Relaxed structures: I4/mmm SrGa4(103) on Cmcm HfSi2(001)

2 cells of SrGa4(103) on 3 of HfSi2(001), with [3-1-1] along [310]; the film is strained by +4.6% and +1.8% in the plane and −1.5% along its normal. The learned potential PET-MAD placed the film on the substrate, for up to three pairs of terminations. DFT then relaxed up to 6 Å on each side of the interface, with the rest of the substrate held and the rest of the film rigid, and the same atoms of each slab alone.

The interface (40 Ga, 21 Hf, 42 Si and 10 Sr atoms), relaxed in r2SCAN+rVV10:
113
Lattice="5.4742 7.271 0 -5.4742 7.271 0 0 0 38.4" pbc="T T F"
Si -3.645 6.727 6.752
Si 0.005 6.727 6.752
Si 3.654 6.727 6.752
Hf 0.001 1.518 7.017
Si -1.819 3.585 7.028
Si 1.83 3.585 7.028
Hf -1.823 8.789 7.017
Hf 1.826 8.789 7.017
Si 0.005 10.856 7.028
Si 0.002 3.642 8.703
Hf -1.823 5.769 8.675
Hf 1.826 5.769 8.675
Si -3.648 7.995 8.743
Si 0.001 7.995 8.743
Si 3.651 7.995 8.743
Si -1.822 10.913 8.703
Si 1.827 10.913 8.703
Hf 0.002 13.04 8.675
Hf 0.001 1.536 10.572
Si -1.822 3.64 10.583
Si 1.827 3.64 10.583
Si -3.648 6.465 10.554
Si 0.002 6.465 10.554
Si 3.651 6.465 10.554
Hf -1.824 8.807 10.572
Hf 1.825 8.807 10.572
Si 0.002 10.911 10.583
Si 0 3.636 12.376
Hf -1.825 5.737 12.376
Hf 1.825 5.737 12.376
Si -3.649 8.047 12.376
Si 0 8.047 12.376
Si 3.649 8.047 12.376
Si -1.825 10.908 12.376
Si 1.825 10.908 12.376
Hf 0 13.007 12.376
Hf -0.007 1.526 14.2
Si -1.825 3.645 14.205
Si 1.822 3.63 14.187
Si -3.643 6.484 14.193
Si -0.005 6.487 14.195
Si 3.662 6.504 14.202
Hf -1.825 8.787 14.194
Hf 1.835 8.802 14.173
Si 0.017 10.904 14.191
Hf 1.84 5.76 16.008
Si -3.677 7.992 16.018
Si 0.051 8.055 15.982
Si 3.615 8.056 16.032
Si -1.84 10.902 16.018
Si 1.835 10.874 16.049
Hf 0.018 13.026 16.029
Si -0.001 3.621 16.066
Hf -1.829 5.756 16.064
Si 1.821 3.557 17.709
Hf -1.809 8.761 17.674
Si 0.023 10.871 17.724
Hf -0.041 1.477 17.809
Si -1.825 3.631 17.827
Si 3.742 6.529 17.874
Si 0.003 6.663 17.86
Hf 1.802 8.755 17.923
Si -3.652 6.664 18.043
Ga 1.831 5.601 19.246
Ga 1.501 11.53 19.644
Ga 3.876 7.714 20.016
Ga -0.59 9.694 19.983
Ga -1.668 3.06 20.363
Sr -1.322 6.362 20.455
Ga -4.679 6.792 20.497
Sr 1.704 2.783 20.667
Ga -1.273 12.293 20.825
Ga 1.639 8.676 20.914
Ga 1.432 5.673 22.191
Ga -1.308 9.202 22.49
Ga -0.629 3.944 22.635
Ga -3.444 7.545 22.673
Sr 1.388 11.385 22.984
Sr 4.15 7.795 23.147
Ga 0.805 7.978 23.302
Ga -2.004 11.651 23.311
Ga -1.346 6.255 23.692
Ga 1.389 2.665 23.751
Ga -1.435 3.317 25.105
Ga -4.172 6.952 25.105
Ga 1.959 8.916 25.376
Ga -0.778 12.552 25.376
Sr 1.308 5.49 25.766
Sr -1.429 9.125 25.766
Ga 0.657 2.068 26.155
Ga -2.08 5.703 26.155
Ga 4.053 7.669 26.422
Ga 1.316 11.304 26.422
Ga 1.227 8.358 27.819
Ga -1.511 11.993 27.819
Ga 1.931 3.052 28.084
Ga -0.806 6.688 28.084
Sr -1.479 3.278 28.421
Sr -4.216 6.913 28.421
Ga 3.31 7.101 28.907
Ga 0.573 10.736 28.907
Ga 1.223 5.388 29.17
Ga -1.514 9.024 29.17
Ga 1.162 2.505 30.545
Ga -1.576 6.141 30.545
Ga 4.599 8.104 30.926
Ga 1.862 11.74 30.926
Sr 1.152 8.279 31.214
Sr -1.585 11.915 31.214
Ga -1.45 3.264 31.754
Ga 0.536 4.912 31.77
Ga -4.188 6.899 31.754
Ga -2.201 8.548 31.77

The strained slab of I4/mmm SrGa4(103) alone (40 Ga and 10 Sr atoms), relaxed in r2SCAN+rVV10:
50
Lattice="5.4742 7.271 0 -5.4742 7.271 0 0 0 25.6" pbc="T T F"
Ga 2.196 5.965 6.789
Ga 4.099 7.737 6.786
Ga -0.544 9.598 6.786
Ga 1.361 11.37 6.786
Sr 1.526 2.671 7.352
Sr -1.212 6.306 7.351
Ga -1.956 2.865 7.613
Ga -4.694 6.5 7.612
Ga 1.536 8.385 7.993
Ga -1.199 12.017 7.993
Ga 1.399 5.608 9.348
Ga -1.338 9.242 9.348
Ga -0.666 3.81 9.626
Ga -3.404 7.445 9.625
Sr 4.133 7.69 10.136
Sr 1.397 11.327 10.137
Ga 0.651 7.941 10.459
Ga -2.086 11.576 10.459
Ga 1.415 2.576 10.708
Ga -1.322 6.212 10.708
Ga -1.422 3.291 12.138
Ga -4.159 6.926 12.138
Ga 1.972 8.89 12.408
Ga -0.765 12.526 12.408
Sr 1.322 5.464 12.798
Sr -1.416 9.099 12.798
Ga 0.67 2.041 13.187
Ga -2.067 5.677 13.187
Ga 4.066 7.642 13.454
Ga 1.329 11.278 13.454
Ga 1.24 8.331 14.851
Ga -1.497 11.967 14.851
Ga 1.945 3.026 15.116
Ga -0.793 6.662 15.116
Sr -1.465 3.252 15.453
Sr -4.202 6.887 15.453
Ga 3.323 7.074 15.939
Ga 0.586 10.71 15.939
Ga 1.236 5.362 16.202
Ga -1.501 8.998 16.202
Ga 1.175 2.479 17.577
Ga -1.562 6.114 17.577
Ga 4.612 8.078 17.958
Ga 1.875 11.713 17.958
Sr 1.165 8.253 18.246
Sr -1.572 11.889 18.246
Ga -1.437 3.237 18.785
Ga 0.549 4.886 18.802
Ga -4.174 6.873 18.785
Ga -2.188 8.521 18.802
